Relaxed structures: KTa0.75Nb0.25O3/Ba0.5Sr0.5TiO3 on SrTiO3(001)

Each layer is strained to the substrate's lattice, and an alloy is one ordered cell. In a superlattice, the layers' middles were held while the interfaces relaxed.

A superlattice of the two layers (Ba5K13Nb3O72Sr6Ta10Ti11), relaxed in r2SCAN:
120
Lattice="5.524 0 0 0 5.524 0 -0.0001 0.0002 48.0483" pbc="T T T"
O 1.36 1.382 0.051
O 4.164 1.382 0.051
O 1.359 4.142 0.051
O 4.163 4.143 0.051
O 0 0 2.012
Ba 2.761 0 2.02
O 2.762 2.762 1.999
Sr 5.523 2.762 2.029
Ti 5.521 0 3.969
O 1.362 1.405 3.992
O 4.165 1.405 3.992
Ti 2.759 2.762 4.004
O 1.362 4.119 3.992
O 4.164 4.119 3.992
O 0 0 5.98
Ba 2.762 0 5.977
O 2.762 2.762 5.975
Sr 5.523 2.762 5.979
Ti 0 0 7.959
O 1.36 1.402 7.959
O 4.164 1.402 7.959
Ti 2.762 2.762 7.959
O 1.36 4.122 7.959
O 4.164 4.122 7.959
O 0 0 9.949
Ba 2.762 0 9.949
Sr 0 2.762 9.949
O 2.762 2.762 9.949
Ti 0 0 11.939
O 1.36 1.402 11.939
O 4.164 1.402 11.939
Ti 2.762 2.762 11.939
O 1.36 4.122 11.939
O 4.164 4.122 11.939
O 0 0 13.929
Ba 2.762 0 13.929
Sr 0 2.762 13.929
O 2.762 2.762 13.929
Ti 0.015 0.002 15.915
O 1.345 1.403 15.919
O 4.149 1.399 15.92
Ti 2.778 2.764 15.917
O 1.347 4.122 15.919
O 4.15 4.122 15.92
Ba 2.752 0 17.929
O 2.766 2.76 17.91
Sr 5.512 2.762 17.901
O 5.523 5.524 17.911
O 1.38 1.41 19.895
O 4.205 1.414 19.89
Ti 2.7 2.758 19.886
O 1.371 4.104 19.897
O 4.198 4.118 19.887
Ti 5.463 5.521 19.883
Sr 5.507 2.762 21.74
K 2.751 5.522 21.8
O 2.774 2.76 21.914
O 5.521 5.52 21.917
O 1.253 1.506 23.85
Ta 0.001 0 23.879
O 4.05 1.288 23.893
Ta 2.763 2.761 23.882
O 4.262 4.022 23.859
O 1.468 4.231 23.888
O 0.002 0.001 25.912
K 2.763 0 25.921
K 0 2.762 25.926
O 2.76 2.761 25.904
Ta 0 0 27.92
O 1.388 1.375 27.924
O 4.148 1.387 27.925
Nb 2.762 2.762 27.922
O 1.376 4.137 27.926
O 4.137 4.148 27.921
O 0 0 29.936
K 2.762 0 29.934
K 0 2.762 29.934
O 2.763 2.762 29.941
Ta 0 0 31.95
O 1.38 1.381 31.95
O 4.143 1.38 31.95
Ta 2.762 2.762 31.95
O 1.381 4.144 31.95
O 4.144 4.143 31.95
O 0 0 33.964
K 2.762 0 33.965
K 0 2.762 33.965
O 2.762 2.762 33.958
Ta 0 0 35.974
O 1.381 1.382 35.974
O 4.142 1.381 35.974
Nb 2.762 2.762 35.974
O 1.382 4.143 35.974
O 4.143 4.142 35.974
O 0 0 37.985
K 2.762 0 37.984
K 0 2.762 37.984
O 2.762 2.762 37.99
Ta 0 0 40.028
O 1.383 1.383 39.999
O 4.141 1.384 39.999
Ta 2.762 2.762 39.964
O 1.383 4.141 39.999
O 4.14 4.141 39.999
O 0 0 42.006
K 2.762 0 42.013
K 0 2.762 42.013
O 2.762 2.762 42.008
O 1.383 1.383 44.023
O 4.141 1.383 44.023
Nb 2.762 2.762 43.96
O 1.383 4.142 44.023
O 4.141 4.141 44.023
Ta 0 0 44.078
O 0 0 46.032
O 2.762 2.762 46.04
K 2.762 0 46.052
K 0 2.762 46.055
Ti 0 0 48.007
Ta 2.762 2.762 47.973
